Relaxed structures: Im-3m Li(100) on P213 PdGa(100)

2 cells of Li(100) on 1 of PdGa(100), with [011] along [010]; the film is strained by −0.5% and −0.5% in the plane and +1.0% along its normal. The learned potential PET-MAD placed the film on the substrate, for up to three pairs of terminations. DFT then relaxed up to 6 Å on each side of the interface, with the rest of the substrate held and the rest of the film rigid, and the same atoms of each slab alone.

The interface (Ga10Li14Pd10), relaxed in r2SCAN+rVV10:
34
Lattice="4.8894 0 0 0 4.8894 0 0 0 35.84" pbc="T T F"
Ga 1.675 1.848 6.981
Pd 0.782 4.258 7.034
Ga 3.239 4.172 7.67
Pd 4.151 1.752 7.881
Pd 1.731 0.761 9.374
Ga 0.75 3.23 9.364
Ga 4.113 0.781 10.245
Pd 3.151 3.185 10.313
Pd 0.696 4.193 11.72
Ga 1.677 1.677 11.792
Pd 4.175 1.742 12.749
Ga 3.202 4.13 12.686
Pd 1.746 0.716 14.169
Ga 0.766 3.216 14.202
Ga 4.124 0.803 15.161
Pd 3.158 3.202 15.185
Ga 1.634 1.681 16.635
Pd 0.746 4.182 16.573
Pd 4.139 1.924 17.631
Ga 3.247 4.371 17.607
Li 0.577 0.211 18.945
Li 1.835 2.687 18.936
Li 2.921 0.407 20.216
Li 4.449 2.792 20.241
Li 0.269 0.445 22.021
Li 2.249 2.936 21.994
Li 2.494 0.484 23.843
Li 0.05 2.929 23.843
Li 0.047 0.487 25.543
Li 2.492 2.932 25.543
Li 2.491 0.492 27.239
Li 0.046 2.936 27.239
Li 0.042 0.494 29.106
Li 2.487 2.938 29.106

The strained slab of Im-3m Li(100) alone (Li14), relaxed in r2SCAN+rVV10:
14
Lattice="4.8894 0 0 0 4.8894 0 0 0 24" pbc="T T F"
Li 0.045 0.438 6.557
Li 2.49 2.882 6.556
Li 2.492 0.436 8.43
Li 0.046 2.881 8.43
Li 0.049 0.435 10.194
Li 2.493 2.88 10.193
Li 2.495 0.434 11.981
Li 0.051 2.879 11.981
Li 0.048 0.437 13.681
Li 2.493 2.881 13.681
Li 2.492 0.442 15.377
Li 0.047 2.886 15.377
Li 0.043 0.444 17.243
Li 2.488 2.888 17.243
